Relaxed structures: Pnma IrSi(011) on P42/mnm SnO2(101)

2 cells of IrSi(011) on 3 of SnO2(101), with [100] along [10-1]; the film is strained by +3.7% and +1.3% in the plane and −2.6% along its normal. The learned potential PET-MAD placed the film on the substrate, for up to three pairs of terminations. DFT then relaxed up to 6 Å on each side of the interface, with the rest of the substrate held and the rest of the film rigid, and the same atoms of each slab alone.

The interface (32 Ir, 84 O, 32 Si and 42 Sn atoms), relaxed in r2SCAN+rVV10:
190
Lattice="0 5.7317 0 -14.2559 0 0 0 0 43.2" pbc="T T F"
O -13.379 0.989 7.325
O -8.627 0.989 7.325
O -3.876 0.989 7.325
O -12.761 3.851 7.323
O -8.009 3.851 7.323
O -3.257 3.851 7.323
Sn -12.061 2.227 8.197
Sn -7.309 2.227 8.197
Sn -2.557 2.227 8.197
Sn -14.074 5.092 8.197
Sn -9.322 5.092 8.197
Sn -4.57 5.092 8.197
O -10.97 0.513 8.895
O -6.218 0.513 8.895
O -1.466 0.513 8.895
O -10.415 3.379 8.898
O -5.663 3.379 8.898
O -0.911 3.379 8.898
O -12.801 2.027 10.078
O -8.049 2.027 10.078
O -3.297 2.027 10.078
O -13.335 4.892 10.079
O -8.584 4.892 10.079
O -3.832 4.892 10.079
Sn -11.848 0.357 10.804
Sn -7.097 0.357 10.804
Sn -2.345 0.357 10.804
Sn -9.536 3.222 10.805
Sn -4.784 3.222 10.805
Sn -0.032 3.222 10.805
O -10.431 1.568 11.625
O -5.679 1.568 11.625
O -0.927 1.568 11.625
O -10.956 4.433 11.623
O -6.204 4.433 11.623
O -1.452 4.433 11.623
O -12.803 0.232 12.652
O -8.052 0.232 12.652
O -3.299 0.232 12.652
O -13.332 3.098 12.652
O -8.58 3.098 12.652
O -3.828 3.098 12.652
Sn -9.504 1.436 13.464
Sn -4.752 1.436 13.464
Sn 0 1.436 13.464
Sn -11.88 4.302 13.464
Sn -7.128 4.302 13.464
Sn -2.376 4.302 13.464
O -10.956 2.64 14.277
O -6.204 2.64 14.277
O -1.452 2.64 14.277
O -10.427 5.506 14.277
O -5.676 5.506 14.277
O -0.923 5.506 14.277
O -13.332 1.306 15.309
O -8.58 1.306 15.309
O -3.828 1.306 15.309
O -12.803 4.172 15.309
O -8.052 4.172 15.309
O -3.299 4.172 15.309
Sn -11.88 2.51 16.122
Sn -7.128 2.51 16.122
Sn -2.376 2.51 16.122
Sn -9.504 5.376 16.122
Sn -4.752 5.376 16.122
Sn 0 5.376 16.122
O -10.956 0.848 16.934
O -6.204 0.848 16.934
O -1.452 0.848 16.934
O -10.427 3.714 16.934
O -5.676 3.714 16.934
O -0.923 3.714 16.934
O -12.803 2.38 17.966
O -8.052 2.38 17.966
O -3.299 2.38 17.966
O -13.332 5.246 17.966
O -8.58 5.246 17.966
O -3.828 5.246 17.966
Sn -11.88 0.718 18.779
Sn -7.128 0.718 18.779
Sn -2.376 0.718 18.779
Sn -9.504 3.584 18.779
Sn -4.752 3.584 18.779
Sn 0 3.584 18.779
O -10.427 1.922 19.591
O -5.676 1.922 19.591
O -0.923 1.922 19.591
O -10.956 4.788 19.591
O -6.204 4.788 19.591
O -1.452 4.788 19.591
O -8.023 0.546 20.639
O -12.806 0.628 20.625
O -13.355 3.445 20.638
O -8.539 3.441 20.581
O -3.841 3.47 20.636
O -3.245 0.609 20.663
Sn -9.432 1.784 21.38
Sn -4.767 1.792 21.421
Sn -0.111 1.801 21.435
Sn -7.057 4.6 21.449
Sn -11.91 4.686 21.401
Sn -2.339 4.634 21.478
O -0.779 0.04 22.221
O -5.63 0.113 22.247
O -10.848 3.061 22.178
O -10.471 0.187 22.268
O -6.276 2.897 22.28
O -1.501 2.978 22.385
O -13.338 1.677 23.225
O -8.066 4.462 23.218
O -8.67 1.745 23.302
O -3.935 1.815 23.294
O -12.764 4.407 23.257
O -3.264 4.642 23.297
Sn -11.76 2.612 23.874
Sn -9.418 0.015 24.034
Sn -4.697 0.136 24.113
Sn -14.051 5.727 24.077
Sn -7.155 2.813 24.233
Sn -2.601 2.93 24.334
O -1.585 1.105 24.6
O -5.427 3.989 24.638
O -6.456 0.924 24.889
O -11.022 1.079 24.91
O -1.167 4.354 24.977
O -11.156 3.901 25.249
Si -1.773 5.729 25.852
Si -5.25 4.189 26.275
Si -12.276 4.491 26.361
Si -8.802 5.119 26.403
Ir -3.822 0.311 26.873
Ir -13.886 0.429 26.947
Ir -14.24 3.37 26.925
Ir -6.731 0.431 27.045
Ir -7.393 3.276 26.974
Ir -10.963 0.596 27.11
Ir -3.223 3.224 27.101
Ir -10.268 3.439 27.362
Si -8.807 1.522 27.747
Si -5.206 2.165 27.737
Si -1.598 1.587 27.754
Si -12.44 2.286 27.81
Si -2.991 5.063 28.833
Si -13.76 4.444 28.897
Si -6.569 4.418 28.901
Si -10.134 5.161 28.999
Ir -5.039 0.456 29.627
Ir -12.205 0.504 29.671
Ir -8.611 3.316 29.656
Ir -1.547 3.323 29.663
Ir -8.078 0.462 29.805
Ir -0.986 0.47 29.809
Ir -4.583 3.315 29.829
Ir -11.71 3.356 29.914
Si -10.141 1.545 30.614
Si -3.04 1.509 30.57
Si -13.767 2.265 30.587
Si -6.603 2.267 30.596
Si -7.905 4.4 31.668
Si -0.777 4.4 31.668
Si -11.47 5.129 31.669
Si -4.342 5.129 31.669
Ir -13.507 0.471 32.387
Ir -6.379 0.471 32.387
Ir -9.938 3.327 32.393
Ir -2.81 3.327 32.393
Ir -9.443 0.44 32.586
Ir -2.315 0.44 32.586
Ir -13.001 3.355 32.582
Ir -5.873 3.355 32.582
Si -11.498 1.543 33.322
Si -4.37 1.543 33.322
Si -7.933 2.256 33.324
Si -0.805 2.256 33.324
Si -9.286 4.44 34.547
Si -2.158 4.44 34.547
Si -12.853 5.092 34.547
Si -5.725 5.092 34.547
Ir -7.782 0.552 35.056
Ir -0.654 0.552 35.056
Ir -11.346 3.247 35.055
Ir -4.218 3.247 35.055
Ir -10.793 0.471 35.277
Ir -3.665 0.471 35.277
Ir -7.226 3.327 35.282
Ir -0.098 3.327 35.282
Si -12.859 1.505 35.917
Si -5.731 1.505 35.917
Si -9.296 2.298 35.916
Si -2.168 2.298 35.916

The strained slab of Pnma IrSi(011) alone (32 Ir and 32 Si atoms), relaxed in r2SCAN+rVV10:
64
Lattice="0 5.7317 0 -14.2559 0 0 0 0 23.04" pbc="T T F"
Si -12.285 4.377 6.744
Si -5.157 4.377 6.744
Si -8.721 5.124 6.744
Si -1.593 5.124 6.744
Ir -10.768 0.461 7.327
Ir -3.64 0.461 7.327
Ir -7.204 3.309 7.327
Ir -0.076 3.309 7.327
Ir -13.808 0.365 7.603
Ir -6.68 0.365 7.603
Ir -10.243 3.405 7.603
Ir -3.115 3.405 7.604
Si -8.734 1.569 8.076
Si -1.607 1.569 8.077
Si -12.298 2.2 8.077
Si -5.17 2.2 8.077
Si -13.713 4.372 9.315
Si -6.585 4.372 9.315
Si -10.148 5.129 9.316
Si -3.02 5.129 9.316
Ir -12.209 0.464 10.083
Ir -5.081 0.464 10.083
Ir -8.646 3.306 10.084
Ir -1.518 3.306 10.084
Ir -8.129 0.447 10.235
Ir -1.001 0.447 10.235
Ir -11.693 3.323 10.236
Ir -4.565 3.323 10.236
Si -10.17 1.52 10.959
Si -3.042 1.52 10.959
Si -13.734 2.25 10.958
Si -6.606 2.25 10.958
Si -7.871 4.386 12.048
Si -0.743 4.386 12.048
Si -11.436 5.116 12.049
Si -4.308 5.116 12.049
Ir -13.473 0.458 12.768
Ir -6.345 0.458 12.768
Ir -9.904 3.313 12.773
Ir -2.776 3.313 12.773
Ir -9.409 0.427 12.966
Ir -2.281 0.427 12.966
Ir -12.967 3.342 12.962
Ir -5.839 3.342 12.962
Si -11.463 1.53 13.702
Si -4.335 1.53 13.702
Si -7.898 2.243 13.704
Si -0.77 2.243 13.704
Si -9.252 4.427 14.927
Si -2.124 4.427 14.927
Si -12.819 5.079 14.928
Si -5.691 5.079 14.928
Ir -7.748 0.539 15.437
Ir -0.62 0.539 15.437
Ir -11.312 3.233 15.435
Ir -4.184 3.233 15.435
Ir -10.758 0.458 15.658
Ir -3.631 0.458 15.658
Ir -7.192 3.314 15.662
Ir -0.064 3.314 15.662
Si -12.825 1.491 16.297
Si -5.697 1.491 16.297
Si -9.262 2.284 16.296
Si -2.134 2.284 16.296
